Relaxed structures from a DFT study of a free-standing (111) film of 5 cation layers cut from monoclinic (P21/c) ZrO2; in-plane lattice relaxed, with areas as cut, bare

They can include metastable forms, forms that only their symmetry keeps from distorting, and reference structures, such as a clean host or a free molecule. Many lattices were held, and may come from another functional. Learned potentials proposed many of the starting structures, and made any amorphous part.

A film (40 O and 20 Zr atoms), relaxed in r2SCAN+rVV10 with the lattice free:
60
Lattice="7.1879 0.0863 0 -3.0099 6.6854 0 0 0 27.7" pbc="T T F"
O -1.126 6.094 7.007
O -0.335 1.337 7.328
O 1.807 5.457 7.257
O 3.438 2.108 7.515
Zr 5.134 0.765 8.009
Zr 1.606 1.12 7.966
Zr -0.098 4.863 8.197
Zr 3.188 4.185 8.27
O 1.304 3.268 8.624
O 5.233 4.123 8.658
O 0.207 6.639 9.135
O 3.219 6.063 9.227
O 5.326 1.69 9.847
O 1.104 1.033 10.033
O 3.235 3.593 10.268
O -0.114 4.409 10.45
Zr 5.24 3.492 10.782
Zr 1.39 2.977 10.894
Zr 6.419 0.303 11.038
Zr -0.4 6.507 11.163
O -2.261 5.499 11.508
O 1.583 6.433 11.676
O -0.439 2.179 11.893
O 2.495 1.615 12.099
O 1.725 3.953 12.709
O 4.658 3.349 12.886
O -0.375 5.782 13.2
O 3.477 6.705 13.338
Zr 1.612 5.719 13.724
Zr -2.211 5.188 13.777
Zr 2.797 2.565 13.923
Zr 6.161 2.121 13.977
O 4.297 1.134 14.362
O 0.961 1.971 14.5
O 3.116 4.49 14.814
O -1.14 3.8 14.992
O -1.909 6.137 15.601
O 1.025 5.572 15.807
O 6.191 1.406 16.024
O 2.847 2.254 16.193
Zr 0.986 1.246 16.537
Zr 4.365 0.85 16.662
Zr -0.806 4.775 16.806
Zr 2.533 4.346 16.918
O 0.698 3.343 17.25
O 4.537 4.248 17.432
O 2.491 0.034 17.668
O 2.446 6.149 17.854
O 4.555 1.777 18.472
O 0.378 1.113 18.565
O 2.54 3.715 19.042
O -0.719 4.485 19.076
Zr 4.585 3.656 19.43
Zr 0.683 2.889 19.502
Zr 5.649 0.391 19.691
Zr -1.02 6.632 19.735
O 4.335 5.731 20.185
O 5.965 2.383 20.443
O 0.921 6.416 20.373
O 1.71 1.658 20.693
